Relaxed structures: Pm-3m SrMg(110) on Pca21 ZrO2(110)

3 cells of SrMg(110) on 2 of ZrO2(110), with [1-11] along [1-10]; the film is strained by +1.0% and −0.6% in the plane and −0.1% along its normal. The learned potential PET-MAD placed the film on the substrate, for up to three pairs of terminations. DFT then relaxed up to 6 Å on each side of the interface, with the rest of the substrate held and the rest of the film rigid, and the same atoms of each slab alone.

The interface (12 Mg, 80 O, 12 Sr and 40 Zr atoms), relaxed in r2SCAN+rVV10:
144
Lattice="0 7.3101 0 -10.1708 0 0 0 0 43.2" pbc="T T F"
O -6.729 0.464 7.6
O -1.644 0.464 7.6
O -8.956 3.359 7.567
O -3.87 3.359 7.567
O -6.319 3.262 7.775
O -1.233 3.262 7.775
Zr -5.152 1.582 8.048
Zr -0.067 1.582 8.048
Zr -10.133 4.946 8.016
Zr -5.048 4.946 8.016
O -9.315 6.869 8.109
O -4.23 6.869 8.109
O -6.858 5.369 8.929
O -1.773 5.369 8.929
Zr -7.617 3.383 9.352
Zr -2.532 3.383 9.352
Zr -7.601 7.21 9.365
Zr -2.515 7.21 9.365
O -8.891 1.692 9.677
O -3.805 1.692 9.677
O -6.326 1.618 9.797
O -1.24 1.618 9.797
O -9.399 4.556 9.789
O -4.314 4.556 9.789
O -6.909 3.972 11.219
O -1.823 3.972 11.219
O -8.907 6.861 11.17
O -3.821 6.861 11.17
O -6.36 6.755 11.333
O -1.275 6.755 11.333
Zr -10.14 1.262 11.484
Zr -5.055 1.262 11.484
Zr -5.103 5.088 11.628
Zr -0.018 5.088 11.628
O -9.458 3.098 12.084
O -4.373 3.098 12.084
O -6.919 1.59 12.536
O -1.833 1.59 12.536
Zr -7.62 6.93 13.048
Zr -2.534 6.93 13.048
Zr -7.62 3.395 13.173
Zr -2.534 3.395 13.173
O -8.899 5.247 13.299
O -3.814 5.247 13.299
O -9.462 0.697 13.394
O -4.376 0.697 13.394
O -6.357 5.114 13.427
O -1.271 5.114 13.427
O -8.899 3.077 14.844
O -3.814 3.077 14.844
O -6.919 0.184 14.877
O -1.833 0.184 14.877
O -6.357 2.944 14.972
O -1.271 2.944 14.972
Zr -10.163 4.796 15.099
Zr -5.077 4.796 15.099
Zr -10.163 1.261 15.223
Zr -5.077 1.261 15.223
O -9.462 6.601 15.736
O -4.376 6.601 15.736
O -6.919 5.098 16.188
O -1.833 5.098 16.188
Zr -7.62 3.129 16.7
Zr -2.534 3.129 16.7
Zr -7.62 6.904 16.825
Zr -2.534 6.904 16.825
O -8.899 1.446 16.951
O -3.814 1.446 16.951
O -9.462 4.205 17.046
O -4.376 4.205 17.046
O -6.357 1.312 17.079
O -1.271 1.312 17.079
O -6.919 3.693 18.529
O -1.833 3.693 18.529
O -8.899 6.585 18.496
O -3.814 6.585 18.496
O -6.357 6.452 18.624
O -1.271 6.452 18.624
Zr -10.163 0.994 18.751
Zr -5.077 0.994 18.751
Zr -10.163 4.769 18.875
Zr -5.077 4.769 18.875
O -9.462 2.799 19.388
O -4.376 2.799 19.388
O -6.92 1.291 19.827
O -1.825 1.289 19.845
Zr -7.634 6.64 20.342
Zr -2.53 6.633 20.346
Zr -7.627 3.11 20.44
Zr -2.52 3.108 20.452
O -8.913 4.966 20.61
O -3.821 4.962 20.603
O -9.454 0.412 20.728
O -4.36 0.397 20.728
O -6.372 4.832 20.729
O -1.283 4.82 20.747
O -8.899 2.801 22.121
O -3.797 2.793 22.109
O -6.369 2.679 22.177
O -1.278 2.679 22.24
O -6.856 7.143 22.17
O -1.783 7.107 22.188
Zr -5.092 4.463 22.382
Zr -5.114 0.99 22.543
Zr -0.017 4.516 22.478
Zr -0.03 0.976 22.579
O -9.46 6.302 23.136
O -4.425 6.232 23.172
O -6.781 4.822 23.718
O -1.755 4.796 23.78
Zr -2.577 2.836 23.922
Zr -7.69 2.882 23.881
O -3.811 1.139 24.143
Zr -2.607 6.734 24.114
Zr -7.646 6.812 24.09
O -8.916 1.173 24.218
O -6.428 1.212 24.334
O -9.427 3.837 24.322
O -1.346 1.106 24.369
O -4.438 3.7 24.353
Mg -5.311 5.137 25.335
Sr -5.006 1.755 26.221
Sr -0.184 4.768 26.241
Sr -0.095 1.083 26.442
Mg -7.079 6.34 27.201
Mg -3.338 6.029 27.363
Mg -8.251 2.593 28.959
Mg -5.452 4.545 29.292
Sr -1.889 3.368 29.671
Mg -1.851 7.048 29.698
Sr -5.266 0.829 29.977
Sr -8.754 6.016 29.986
Sr -0.169 0.981 32.694
Sr -6.949 3.418 32.694
Sr -3.559 5.854 32.694
Mg -3.564 2.204 32.778
Mg -0.174 4.64 32.778
Mg -6.955 7.077 32.778
Mg -8.64 2.197 35.498
Mg -5.25 4.634 35.498
Mg -1.859 7.07 35.498
Sr -5.248 0.978 35.677
Sr -1.858 3.415 35.677
Sr -8.639 5.852 35.677

The strained slab of Pm-3m SrMg(110) alone (12 Mg and 12 Sr atoms), relaxed in r2SCAN+rVV10:
24
Lattice="0 7.3101 0 -10.1708 0 0 0 0 22.4" pbc="T T F"
Sr -3.267 1.614 6.51
Sr -0.552 5.288 6.511
Mg -6.996 7.106 7.03
Sr -6.996 3.45 7.071
Mg -9.943 1.374 7.618
Mg -4.05 5.53 7.611
Mg -1.911 7.107 9.547
Sr -1.91 3.454 9.939
Sr -5.302 0.928 9.974
Mg -8.536 2.367 10.044
Mg -5.45 4.545 10.042
Sr -8.687 5.982 9.975
Sr -0.209 1.022 12.898
Sr -6.99 3.459 12.898
Sr -3.599 5.896 12.898
Mg -3.605 2.245 12.982
Mg -0.214 4.681 12.982
Mg -6.995 7.118 12.982
Mg -8.68 2.238 15.703
Mg -5.29 4.675 15.703
Mg -1.9 7.111 15.703
Sr -5.289 1.02 15.882
Sr -1.898 3.456 15.882
Sr -8.679 5.893 15.882

The interface (12 Mg, 80 O, 12 Sr and 40 Zr atoms), relaxed in r2SCAN+rVV10:
144
Lattice="0 7.3101 0 -10.1708 0 0 0 0 43.2" pbc="T T F"
O -7.349 5.507 7.25
O -2.263 5.507 7.25
Zr -7.817 3.627 8.017
Zr -2.732 3.627 8.017
O -6.318 1.583 8.12
O -1.233 1.583 8.12
O -8.8 1.667 8.138
O -3.714 1.667 8.138
Zr -7.548 7.285 8.181
Zr -2.463 7.285 8.181
O -9.598 4.38 8.28
O -4.513 4.38 8.28
O -8.927 6.842 9.637
O -3.842 6.842 9.637
O -7.006 4.057 9.72
O -1.921 4.057 9.72
Zr -10.154 1.344 9.755
Zr -5.069 1.344 9.755
O -6.351 6.774 9.813
O -1.265 6.774 9.813
Zr -10.163 5.056 10.075
Zr -5.078 5.056 10.075
O -9.506 3.089 10.599
O -4.421 3.089 10.599
O -6.958 1.618 10.964
O -1.873 1.618 10.964
Zr -7.651 6.98 11.552
Zr -2.566 6.98 11.552
Zr -7.636 3.383 11.681
Zr -2.551 3.383 11.681
O -8.896 5.254 11.789
O -3.811 5.254 11.789
O -9.47 0.701 11.859
O -4.384 0.701 11.859
O -6.359 5.104 11.905
O -1.274 5.104 11.905
O -8.899 3.077 13.321
O -3.814 3.077 13.321
O -6.919 0.184 13.354
O -1.833 0.184 13.354
O -6.357 2.944 13.449
O -1.271 2.944 13.449
Zr -10.163 4.796 13.575
Zr -5.077 4.796 13.575
Zr -10.163 1.261 13.7
Zr -5.077 1.261 13.7
O -9.462 6.601 14.212
O -4.376 6.601 14.212
O -6.919 5.098 14.664
O -1.833 5.098 14.664
Zr -7.62 3.129 15.176
Zr -2.534 3.129 15.176
Zr -7.62 6.904 15.301
Zr -2.534 6.904 15.301
O -8.899 1.446 15.428
O -3.814 1.446 15.428
O -9.462 4.205 15.523
O -4.376 4.205 15.523
O -6.357 1.312 15.556
O -1.271 1.312 15.556
O -6.919 3.693 17.006
O -1.833 3.693 17.006
O -8.899 6.585 16.973
O -3.814 6.585 16.973
O -6.357 6.452 17.101
O -1.271 6.452 17.101
Zr -10.163 0.994 17.227
Zr -5.077 0.994 17.227
Zr -10.163 4.769 17.352
Zr -5.077 4.769 17.352
O -9.462 2.799 17.864
O -4.376 2.799 17.864
O -6.919 1.297 18.316
O -1.833 1.297 18.316
Zr -7.62 6.637 18.828
Zr -2.534 6.637 18.828
Zr -7.62 3.102 18.953
Zr -2.534 3.102 18.953
O -8.899 4.954 19.08
O -3.814 4.954 19.08
O -9.462 0.403 19.175
O -4.376 0.403 19.175
O -6.357 4.821 19.208
O -1.271 4.821 19.208
O -8.898 2.769 20.595
O -3.796 2.782 20.643
O -6.908 7.212 20.647
O -6.335 2.64 20.728
O -1.867 7.199 20.681
O -1.278 2.664 20.767
Zr -0.002 4.49 20.847
Zr -5.076 4.494 20.868
Zr -5.051 0.974 21.006
Zr -0.032 0.964 20.98
O -9.498 6.296 21.516
O -4.411 6.298 21.564
O -6.941 4.795 21.897
O -1.834 4.818 22.011
Zr -7.624 2.846 22.459
Zr -2.528 2.884 22.572
Zr -7.625 6.602 22.566
O -8.906 1.137 22.7
Zr -2.564 6.604 22.707
O -3.814 1.144 22.783
O -9.501 3.836 22.751
O -4.402 3.853 22.836
O -6.38 1.064 22.861
O -1.293 1.066 22.895
O -7.167 3.56 24.283
O -8.918 6.227 24.253
O -6.399 6.191 24.27
Zr -5.117 0.539 24.431
Zr -10.126 0.6 24.405
O -1.94 3.542 24.424
O -3.844 6.211 24.364
O -1.239 6.246 24.391
Zr -0.05 4.489 24.476
Zr -5.289 4.389 24.564
O -9.852 2.498 25.206
O -5.045 2.404 25.282
Mg -7.714 6.335 25.92
Mg -1.491 2.547 26.235
Sr -7.82 2.627 26.455
Sr -2.486 6.174 26.495
Sr -4.534 2.121 27.556
Mg -5.501 5.516 27.705
Mg -9.618 5.057 28.173
Sr -0.442 1.728 29.731
Mg -6.991 3.512 29.912
Sr -7.223 7.138 30.027
Sr -3.332 4.445 30.19
Mg -3.865 0.471 30.285
Sr -5.31 2.154 32.984
Sr -8.7 4.59 32.984
Sr -1.92 7.027 32.984
Mg -8.695 0.939 33.068
Mg -1.915 3.376 33.068
Mg -5.305 5.813 33.068
Mg -3.62 0.933 35.789
Mg -7.01 3.37 35.789
Mg -0.23 5.806 35.789
Sr -0.231 2.151 35.968
Sr -3.621 4.588 35.968
Sr -7.011 7.024 35.968
